Relaxed structures from a DFT study of an O vacancy near the interface of amorphous Al2O3 on amorphous InGa3Zn2O8

They can include metastable forms and reference structures, such as a clean host or a free molecule. Learned potentials proposed many of the starting structures, and made any amorphous part.

A periodic cell (Al104Ga60In20O315Zn40), relaxed in HSE06:
539
Lattice="11 11 0 -11 11 0 0 0 25.3497" pbc="T T T"
Ga -2.622 3.948 0.221
O -3.144 9.375 0.215
O 7.862 9.354 0.225
Ga -2.626 14.896 0.178
O 0.276 9.889 0.251
O 0.277 20.894 0.27
In 2.537 3.908 0.434
In 2.552 14.895 0.377
O -5.381 7.195 0.712
O 5.627 7.186 0.704
Zn -3.472 11.331 0.699
Zn 7.529 11.298 0.71
Zn -7.411 11.702 0.687
Zn 3.584 11.679 0.674
Ga -1.421 9.078 0.901
Ga 5.547 16.242 0.941
Ga -1.417 20.081 0.92
Ga 3.461 7.337 0.997
Ga -5.439 16.248 0.999
Ga 3.43 18.331 0.979
O -2.045 5.495 1.149
O 3.701 5.471 1.137
O -2.062 16.452 1.107
O 3.69 16.465 1.103
In -0.015 6.19 1.233
O 1.52 7.712 1.167
O -5.184 14.219 1.222
O 5.779 14.178 1.19
In -0.035 17.179 1.223
O 1.507 18.708 1.169
O -1.939 13.789 1.498
O -2.024 2.862 1.594
Zn 0.016 13.872 1.601
O 0.332 0.984 1.729
Zn -0.074 2.869 1.657
O -7.719 10.132 1.748
O 3.287 10.111 1.741
O 0.38 11.977 1.692
O -7.996 13.322 1.709
O 2.954 13.31 1.674
Zn -9.561 9.694 1.881
Zn 1.443 9.678 1.862
O -2.018 10.537 2.118
O 8.975 10.532 2.141
O -4.686 11.421 2.226
O 6.281 11.355 2.216
O 0.748 4.472 2.327
O -1.124 7.804 2.312
O -1.126 18.786 2.311
O 0.724 15.489 2.357
Ga 6.045 13.107 2.618
O -7.077 7.816 2.741
Ga -4.938 13.162 2.666
Zn -2.73 17.391 2.706
O -5.017 5.512 2.777
Zn -2.688 6.423 2.769
O 3.938 7.808 2.781
O -4.991 16.563 2.842
O -3.753 8.006 3.087
Ga -0.688 11.374 3.068
Ga 10.28 11.386 3.134
O 7.278 7.986 3.181
Zn -2.166 14.587 3.175
Zn -2.309 3.682 3.274
Ga -5.39 7.295 3.29
Ga 5.616 7.347 3.43
Ga -7.148 9.903 3.457
Ga 3.83 9.86 3.458
In -3.705 10.011 3.45
In 7.286 10.008 3.489
Ga 2.824 13.025 3.463
Ga -8.133 13.064 3.501
O 0.378 9.841 3.565
O 0.378 20.846 3.585
O 0.95 6.734 3.865
Ga -0.285 8.084 3.947
O 7.278 13.47 3.937
O -6.305 13.622 3.929
O 4.644 13.556 3.859
Zn 4.768 15.594 3.911
O 0.962 17.753 3.908
Ga -0.296 19.086 3.948
O -3.66 13.524 3.957
Zn -6.184 15.693 4.049
Ga 1.249 4.821 4.064
O 2.869 11.359 4.138
Ga 1.238 15.853 4.091
O -8.103 11.389 4.151
O -0.978 12.812 4.217
O -2.117 16.184 4.152
O -0.995 1.853 4.271
O -2.305 5.248 4.304
Zn 2.806 7.114 4.343
Zn 2.82 18.152 4.307
O 5.403 9.652 4.375
O -5.568 9.77 4.368
O 1.746 2.959 4.598
O 1.733 13.949 4.587
O 3.068 5.194 4.665
O 3.087 16.206 4.671
O 8.635 10.696 4.938
O -8.024 8.943 5.009
O 2.91 8.921 5.012
O -2.398 10.674 4.95
O -5.874 7.227 5.122
Zn -9.39 10.353 5.104
Zn 1.57 10.357 5.109
O 5.062 7.159 5.238
Ga -2.67 12.508 5.189
Ga 8.307 12.537 5.207
O -0.977 8.029 5.617
Ga -5.484 13.533 5.634
Ga 5.474 13.473 5.564
O 5.898 15.278 5.621
O -0.953 19.049 5.63
O -4.979 15.346 5.717
O 0.525 4.728 5.814
Zn -0.148 13.803 5.77
O 0.512 15.7 5.84
Zn -0.263 2.918 5.853
Ga -6.354 8.876 5.947
Ga 4.521 8.831 6.006
In -2.939 15.786 5.991
O 6.63 12.16 6.09
In -3.193 4.977 6.204
O -4.314 12.233 6.17
Zn 4.809 16.893 6.419
O -2.239 2.866 6.495
In 2.487 3.978 6.502
O -2.124 13.814 6.467
In 2.444 14.896 6.538
Zn -0.274 6.349 6.579
Zn -0.255 17.363 6.597
In -1.893 9.579 6.697
In 9.114 9.589 6.698
O 0.528 10.314 6.678
O 4.046 13.468 6.745
O 0.611 21.317 6.704
Zn 5.359 6.024 6.764
O -6.932 13.524 6.773
O 4.522 10.444 6.983
O -6.427 10.472 6.97
O -3.918 9.183 7.206
O 7.108 9.204 7.208
Ga -4.662 10.845 7.411
Ga 6.289 10.821 7.359
O 0.983 13.455 7.449
O -1.922 16.816 7.373
O 0.983 2.536 7.453
O -1.829 5.738 7.471
O 1.289 7.073 7.505
O 1.313 18.081 7.491
O 3.741 5.155 7.736
O -4.691 6.026 7.655
O -6.767 8.064 7.747
Zn -9.522 11.662 7.745
O 3.624 16.123 7.739
O 4.084 8.1 7.814
Ga 0.828 8.771 7.779
Zn 1.505 11.572 7.801
Ga 0.86 19.78 7.793
O -2.219 11.272 8.101
O 8.891 11.286 8.074
O -0.915 8.867 8.475
Ga -6.586 12.925 8.465
Ga 4.456 12.942 8.453
In 8.049 13.221 8.485
In -3.001 13.271 8.458
O -0.887 19.88 8.482
Ga -7.133 9.796 8.624
Zn 2.852 6.725 8.714
In 6.173 7.754 8.702
Ga 3.852 9.814 8.7
O -4.893 12.207 8.722
O 6.132 12.17 8.684
Zn 2.871 17.732 8.711
In -4.827 7.842 8.766
O -3.991 15.134 8.766
O -8.934 9.475 8.943
O 1.976 9.643 8.868
O -7.872 11.723 8.852
O 3.186 11.752 8.923
Ga 5.445 15.852 8.946
Ga -5.737 15.802 9.009
O -3.884 3.995 9.051
Ga 0.372 2.767 9.216
Zn -2.228 5.132 9.237
Ga 0.312 13.774 9.184
Zn -2.296 16.236 9.168
O -1.349 3.233 9.54
O -1.416 14.29 9.489
O -5.516 9.736 9.596
O 5.511 9.668 9.599
O 0.269 0.887 9.683
O 0.205 11.924 9.712
O -6.556 14.254 9.733
O 4.477 14.325 9.651
Ga -1.448 10.976 9.798
Ga 9.606 10.954 9.78
O 1.574 14.952 9.839
O 1.594 3.979 9.876
Ga -1.528 7.936 9.928
O -3.203 18.237 9.941
Ga -1.5 18.925 9.926
O -6.144 6.319 9.961
O 4.785 6.282 10.03
O -3.248 7.354 9.986
Zn -9.069 11.03 10.348
O -0.893 17.247 10.282
O -0.984 6.255 10.388
Zn 1.897 11.097 10.374
Zn 6.308 11.219 10.545
O 2.033 6.946 10.634
Zn -4.727 11.269 10.576
O 8.226 12.021 10.558
O -2.807 12.067 10.573
O 2.133 17.907 10.658
Ga 3.059 14.356 10.818
Ga 3.024 3.345 10.898
O -1.239 9.507 10.994
O -1.225 20.487 10.992
In 0.686 5.423 11.211
In 0.724 16.413 11.186
O 2.963 9.804 11.304
O -8.017 9.806 11.361
O -8.583 12.725 11.528
O 2.436 12.758 11.525
In -1.848 2.606 11.684
Zn -3.172 6.319 11.743
In -1.849 13.614 11.685
Ga 4.416 6.364 11.83
Zn -3.188 17.317 11.753
Ga 4.419 17.372 11.76
Ga 2.177 8.295 11.904
Ga 2.202 19.286 11.913
O -0.041 14.569 12.046
O 3.554 15.663 12.038
O -0.035 3.564 12.071
O -2.824 4.453 12.144
O 3.529 4.661 12.095
O -5.685 12.023 12.093
O 5.339 11.999 12.059
O -2.837 15.454 12.137
O -4.938 6.909 12.419
O 6.065 6.916 12.442
Zn 3.69 11.138 12.511
Zn -7.323 11.144 12.559
O -0.709 1.064 12.822
Ga 1.068 1.511 12.823
O -0.7 12.08 12.828
Ga 1.082 12.527 12.818
Ga -1.147 20.108 12.848
Ga -1.159 9.113 12.851
O 3.471 7.486 13.003
O -2.51 7.852 12.968
O 0.615 8.339 13.004
O 3.495 18.47 12.995
O -2.506 18.851 12.957
O 0.623 19.325 12.991
O 0.649 5.656 13.313
O 0.66 16.651 13.293
Ga 6.194 12.844 13.411
Ga -4.804 12.854 13.434
Ga -4.268 8.241 13.548
O -9.027 11.046 13.541
O 1.995 11.053 13.516
Ga 6.743 8.245 13.564
O -2.962 13.11 13.625
O 8.035 13.1 13.617
O -5.003 14.662 13.703
O 5.995 14.652 13.696
Al -3.175 4.087 13.835
Al 0.139 4.064 13.834
Zn 4.123 4.121 13.807
O -4.436 10.034 13.802
O 6.574 10.035 13.806
Al -3.176 15.092 13.838
Al 0.128 15.067 13.804
Zn 4.127 15.143 13.771
O 1.364 2.797 14.045
O 1.352 13.813 14.044
Al 0.713 7.075 14.289
Al 0.721 18.065 14.278
O -1.286 10.033 14.441
O 9.721 10.024 14.438
O -1.467 4.022 14.599
Ga 9.446 11.947 14.581
Ga -1.549 11.951 14.586
O -1.462 15.037 14.594
O -3.494 5.605 14.801
Al -7.242 7.503 14.833
Al 3.748 7.508 14.85
O -3.493 16.607 14.805
O 4.214 5.713 15.032
O 4.218 16.708 15.026
O -5.214 7.614 15.107
O 5.79 7.616 15.116
O -7.596 9.303 15.109
O 3.408 9.31 15.109
O -5.469 12.36 15.141
O 5.529 12.357 15.125
Al -8.959 10.472 15.176
Al 2.046 10.479 15.157
O 2.1 6.815 15.288
O -0.657 7.293 15.338
Al -4.507 10.84 15.337
Al 6.492 10.844 15.338
O 2.107 17.812 15.277
O -0.653 18.285 15.323
O 3.319 3.435 15.532
O 3.32 14.437 15.511
Al -5.109 5.794 15.635
Al -5.111 16.796 15.641
Al -2.216 6.5 15.738
Al -2.21 17.495 15.737
Al 1.499 2.517 15.825
Al 1.502 13.525 15.821
O -0.434 1.911 15.877
O 0.846 4.296 15.895
Al 2.545 5.137 15.869
Al -1.024 9.005 15.942
O -2.916 11.383 15.919
O 8.087 11.38 15.918
O -0.433 12.917 15.877
O 0.852 15.299 15.923
Al 2.556 16.136 15.865
Al -1.017 19.997 15.932
O 0.709 9.664 16.035
O 2.327 11.968 16.045
O -2.705 8.225 16.099
O -8.674 11.964 16.059
O -2.694 19.22 16.1
O 0.705 20.655 16.05
Al -6.174 13.704 16.187
Al 4.827 13.705 16.166
Al -1.135 3.573 16.382
Al -1.126 14.58 16.381
O -5.226 9.802 16.539
O 5.779 9.801 16.54
O -5.142 15.133 16.497
O 5.86 15.131 16.489
Al -4.372 8.215 16.749
Al 6.638 8.217 16.753
Al -6.89 9.354 16.752
Al 4.113 9.359 16.754
O -1.95 5.19 16.935
O -1.945 16.192 16.937
O -2.833 2.88 16.964
O -6.894 7.643 17.018
O 4.092 7.644 17.013
O -2.831 13.884 16.958
O -4.252 6.377 17.181
O -4.249 17.377 17.185
Al -3.616 4.428 17.363
Al -3.613 15.43 17.366
Al -2.948 12.224 17.481
Al 8.057 12.218 17.481
O 2.65 5.306 17.612
O -8.052 10.201 17.641
O 2.95 10.209 17.638
O 2.663 16.309 17.608
O -6.609 12.948 17.676
O 4.401 12.951 17.662
O 1.631 2.576 17.777
Al 1.2 9.635 17.767
O 1.636 13.573 17.774
Al 1.199 20.626 17.783
Al -8.236 12.032 17.921
Al 2.773 12.038 17.91
Al 2.928 6.977 18.149
O -0.726 9.133 18.104
O -0.715 20.125 18.127
O -0.583 3.485 18.198
O 1.479 7.971 18.233
O -0.582 14.484 18.199
Al 2.941 17.977 18.153
O 1.487 18.963 18.245
Al 1.271 4.345 18.339
O -4.371 11.627 18.339
O 6.634 11.62 18.336
Al 1.277 15.348 18.321
Al 0.022 1.819 18.538
O -4.07 8.537 18.476
O 6.935 8.534 18.479
O -1.54 11.836 18.48
O 9.463 11.832 18.481
Al 0.023 12.819 18.534
O 0.212 5.746 18.593
O -10.01 11.224 18.587
O 0.986 11.224 18.581
O 0.215 16.743 18.598
Al -3.659 6.837 18.938
Al -3.658 17.832 18.942
Al -1.443 5.074 18.95
Al -0.162 7.451 18.954
Al -1.439 16.069 18.956
Al -0.158 18.446 18.967
O -3.398 4.79 19.084
O -1.914 6.877 19.081
O -3.398 15.786 19.088
O -1.912 17.87 19.091
Al -5.776 12.556 19.218
Al 5.236 12.556 19.209
Al -1.445 10.27 19.338
Al 9.564 10.268 19.346
Al -4.53 10.066 19.394
Al 6.474 10.061 19.4
O -6.191 9.365 19.639
O 4.807 9.362 19.628
O -7.515 11.937 19.674
O 3.496 11.942 19.661
O 3.547 6.802 19.771
O 3.564 17.803 19.774
O 1.969 4.256 20.069
O -4.941 6.443 20.101
O 6.046 6.439 20.092
O -4.954 13.914 20.135
O 6.063 13.912 20.134
O 1.989 15.256 20.053
O -2.938 10.1 20.219
O 8.069 10.099 20.219
O 0.577 12.909 20.247
O 0.571 1.909 20.251
Al -9.912 11.164 20.48
Al 1.083 11.16 20.471
Al -4.773 15.7 20.527
Al 6.245 15.702 20.527
Al -5.997 7.843 20.626
Al 4.996 7.84 20.62
O -8.806 9.749 20.595
O 2.196 9.751 20.586
O -5.198 11.466 20.627
O 5.812 11.465 20.62
O -1.126 4.71 20.672
O 0.277 7.508 20.672
Al -7.127 10.473 20.682
Al 3.873 10.475 20.664
O -1.121 15.701 20.678
O 0.277 18.501 20.685
Al 3.029 5.501 20.818
O -0.463 10.336 20.766
Al 3.042 16.5 20.815
O -0.46 21.341 20.776
Al 1.396 3.045 21.246
Al 1.422 14.043 21.227
O 4.45 4.6 21.393
O 4.465 15.599 21.389
Al 0.132 5.838 21.523
Al 1.82 8.156 21.522
Al -4.348 12.82 21.484
Al 6.676 12.814 21.477
Al 0.146 16.825 21.534
Al 1.821 19.156 21.53
O -4.654 8.612 21.582
O 6.346 8.615 21.563
O 1.887 6.258 21.919
O -7.311 8.217 21.875
O 3.683 8.206 21.872
Al -3.297 9.591 21.882
Al 7.71 9.579 21.878
O 1.905 17.263 21.917
O -3.722 4.879 22.036
O -2.67 13.35 21.955
O 8.348 13.35 21.979
O -3.731 15.88 22.029
Al -2.03 4.224 22.149
Al -2.052 15.211 22.127
O 2.787 13.439 22.239
O -9.897 11.41 22.276
O 1.101 11.404 22.268
O -8.234 13.459 22.261
O 0.495 3.99 22.393
O 0.549 15.008 22.377
O -6.994 10.946 22.489
O 4.013 10.93 22.469
Al -0.281 10.179 22.579
Al 4.235 14.374 22.644
Al -0.278 21.182 22.588
O -1.811 9.066 22.708
Al -6.786 14.392 22.668
O -1.808 20.057 22.708
O -1.134 6.043 22.754
O -3.804 11.114 22.845
O 7.203 11.1 22.839
O 5.719 13.437 22.841
O -5.3 13.454 22.847
O -1.117 17.027 22.772
O 0.909 8.829 23.026
Al -8.43 11.832 23.047
Al 2.579 11.815 23.027
O 0.908 19.833 23.034
Al -4.343 5.777 23.439
O -5.907 6.415 23.426
O 5.088 6.406 23.407
Al -2.467 12.379 23.45
Al -4.35 16.767 23.442
Al -1.67 7.482 23.533
Al -6.704 7.931 23.475
Al 4.294 7.92 23.472
Al -5.532 10.831 23.527
Al 5.471 10.812 23.508
Al 8.529 12.357 23.462
Al -1.666 18.473 23.535
O -1.669 3.785 23.946
O -0.97 11.483 23.855
O 10.032 11.475 23.869
O -1.657 14.74 23.901
O -3.339 7.124 24.025
Al 0.105 14.968 24.039
O -3.338 18.113 24.016
Al 0.099 3.968 24.07
O 5.473 9.148 24.12
O -5.535 9.163 24.133
O -6.896 14.48 24.429
O 4.125 14.476 24.401
O 2.976 8.027 24.637
O 2.965 19.032 24.631
O 2.17 11.531 24.679
O -8.842 11.561 24.702
O -4.296 4.597 24.831
Al 1.139 8.386 24.766
O -3.421 12.929 24.848
Al -5.234 13.616 24.776
Al 5.775 13.578 24.765
O -4.307 15.58 24.819
Al 1.129 19.393 24.775
O -5.813 11.875 24.922
O 5.176 11.852 24.902
O 7.585 12.896 24.866
O 0.982 5.151 25.011
O -0.655 7.701 24.974
Al -4.349 8.2 25.047
Al 6.656 8.189 25.04
O 0.608 13.585 25.017
O 0.97 16.138 25.015
O -0.658 18.704 24.979
O 0.567 2.594 25.07
Al 0.443 0.752 25.218
Al 0.456 11.741 25.182
